Relaxed structures from a DFT study of the aqueous cleavage of the Sn-O bond of Sn(OH)3-OZn(OH)(H2O)2 (a cluster model of an oxide of In, Ga, Zn or Sn, such as IGZO or ITO) by H3PO4; 3 further explicit waters

They can include metastable forms and fragments. Learned potentials proposed many of the starting structures.

The reactants' complex (17 H, 14 O, 1 P, 1 Sn and 1 Zn atoms, singlet), relaxed in B3LYP-D4 in a continuum of water:
34
pbc="F F F"
O -0.026 -1.544 -2.968
Zn 0.945 -0.415 -1.634
O 2.014 -1.432 -0.299
O 2.082 0.998 -2.471
O -0.56 0.524 -0.75
Sn -2.329 -0.383 -0.264
O -2.12 0.149 1.721
O -2.15 -2.29 0.362
O -2.439 -1.097 -2.203
O 0.25 -0.115 2.643
P 1.33 0.943 2.153
O 2.567 0.236 1.683
O 1.776 1.731 3.483
O 0.664 1.9 1.187
O -4.014 0.666 -0.545
O 2.155 2.974 -0.784
O 0.36 -2.688 1.352
H 0.179 -2.492 -2.946
H 2.34 -0.792 0.403
H 1.404 -2.03 0.229
H 2.15 1.806 -1.859
H 2.99 0.729 -2.681
H -2.423 1.057 1.882
H -2.307 -2.902 -0.375
H -0.707 0.028 2.284
H -1.023 -1.444 -2.752
H -0.555 -2.617 0.976
H 1.066 2.261 3.884
H -4.257 1.153 0.259
H -0.194 1.082 -0.007
H 1.693 3.766 -1.101
H 1.608 2.632 -0.027
H -2.871 -0.466 -2.8
H 0.405 -1.928 1.965

The products' complex (17 H, 14 O, 1 P, 1 Sn and 1 Zn atoms, singlet), relaxed in B3LYP-D4 in a continuum of water:
34
pbc="F F F"
O 0.756 1.387 0.998
Zn -0.761 0.346 1.78
O -1.925 1.665 2.705
O -0.043 -1.15 2.883
O -1.702 -0.536 0.259
Sn 1.327 -2.26 -0.509
O -0.554 -2.923 -0.138
O 2.59 -3.638 -1.194
O 2.199 -0.409 -0.325
O -0.037 -0.223 -4.363
P 0.248 -0.19 -2.894
O 0.643 -1.615 -2.363
O -0.864 0.401 -2.026
O 1.574 0.709 -2.678
O 1.614 -2.597 1.501
O -2.534 3.415 0.878
O -0.563 2.758 -0.882
H 0.392 2.012 0.313
H -2.718 1.293 3.123
H -2.241 2.363 2.038
H 0.372 -0.891 3.721
H 0.633 -1.729 2.382
H -0.981 -3.159 -0.978
H 2.647 -3.604 -2.163
H 3.04 -0.46 0.158
H 1.337 0.744 0.494
H -1.427 -1.492 0.201
H -1.397 -0.157 -0.63
H 2.513 -2.354 1.773
H 1.992 0.484 -1.808
H -3.399 3.26 0.469
H -1.869 3.215 0.17
H -0.169 3.413 -1.477
H -0.692 1.922 -1.42

An intermediate (17 H, 14 O, 1 P, 1 Sn and 1 Zn atoms, singlet), relaxed in B3LYP-D4 in a continuum of water:
34
pbc="F F F"
O 0.237 2.241 1.001
Zn 0.442 1.798 -0.93
O 2.44 1.734 -1.185
O -0.895 3.016 -1.774
O 0.011 -0.056 -1.458
Sn 0.782 -1.737 -0.447
O 2.426 -0.566 0.036
O -1.18 -2.648 -1.013
O 1.562 -2.527 -2.146
O -1.901 0.858 1.56
P -1.702 -0.645 1.545
O -0.224 -1.034 1.256
O -2.649 -1.407 0.638
O -1.954 -1.085 3.079
O 1.335 -3.414 0.544
O -3.025 2.148 -0.541
O 2.233 0.985 2.237
H 0.994 1.855 1.528
H 2.629 0.822 -0.79
H 2.731 1.704 -2.111
H -0.976 2.944 -2.739
H -1.785 2.729 -1.382
H 3.239 -1.095 0.017
H -1.885 -2.248 -0.381
H 1.404 -1.933 -2.895
H -0.586 1.753 1.314
H -0.922 -0.164 -1.699
H -1.189 -3.611 -0.885
H 1.047 -3.366 1.468
H -1.883 -2.044 3.221
H -2.65 1.626 0.219
H -3.533 1.507 -1.063
H 3.051 1.5 2.302
H 2.374 0.363 1.474

An intermediate (17 H, 14 O, 1 P, 1 Sn and 1 Zn atoms, singlet), relaxed in B3LYP-D4 in a continuum of water:
34
pbc="F F F"
O 1.598 1.532 1.512
Zn -0.243 0.867 1.94
O -1.36 2.475 2.139
O -0.064 -0.757 3.051
O -0.73 -0.132 0.236
Sn 0.791 -1.718 -0.665
O -0.826 -2.941 -0.954
O 2.22 -2.882 -1.5
O 2.175 -0.22 -0.263
O -0.062 1.174 -4.124
P 0.221 0.852 -2.695
O 0.319 -0.689 -2.426
O -0.782 1.434 -1.682
O 1.681 1.432 -2.33
O 0.895 -2.348 1.298
O -1.027 3.623 -0.159
O -2.801 -1.71 0.372
H 1.621 2.419 1.117
H -2.305 2.317 2.301
H -1.287 2.991 1.261
H 0.524 -0.686 3.82
H 0.342 -1.46 2.414
H -1.038 -2.996 -1.9
H 1.884 -3.777 -1.665
H 3.068 -0.59 -0.181
H 1.932 0.883 0.799
H -1.611 -0.624 0.332
H -0.846 0.57 -0.553
H 0.507 -3.233 1.387
H 2.046 0.944 -1.543
H -0.86 2.869 -0.788
H -0.219 4.159 -0.172
H -2.225 -2.317 -0.169
H -3.535 -1.461 -0.21

An intermediate (17 H, 14 O, 1 P, 1 Sn and 1 Zn atoms, singlet), relaxed in B3LYP-D4 in a continuum of water:
34
pbc="F F F"
O 1.997 -2.118 1.767
Zn 2.139 -0.484 0.43
O 4.128 -0.369 1.032
O 2.537 1.239 -0.714
O 0.597 0.394 1.342
Sn -0.944 1.551 0.484
O -2.425 2.632 -0.431
O 0.576 2.827 -0.017
O -1.576 2.153 2.309
O -2.854 -0.897 -1.957
P -1.622 -0.769 -0.974
O -0.893 -2.091 -1.006
O -0.738 0.449 -1.382
O -2.113 -0.316 0.434
O 1.725 -1.704 -1.174
O -4.175 1.351 -1.958
O -0.353 -3.284 1.366
H 2.683 -2.792 1.643
H 4.563 -1.201 1.28
H 4.727 0.075 0.409
H 1.819 1.925 -0.538
H 2.52 1.074 -1.669
H -2.85 3.232 0.202
H 0.276 3.498 -0.65
H -0.972 1.842 3.002
H 1.12 -2.593 1.66
H -4.178 1.787 -2.824
H 0.232 -0.198 2.018
H 0.742 -1.907 -1.175
H 1.907 -1.288 -2.032
H -3.545 1.887 -1.391
H -3.408 -0.046 -2.011
H -0.627 -2.86 0.512
H -1.016 -3 2.014
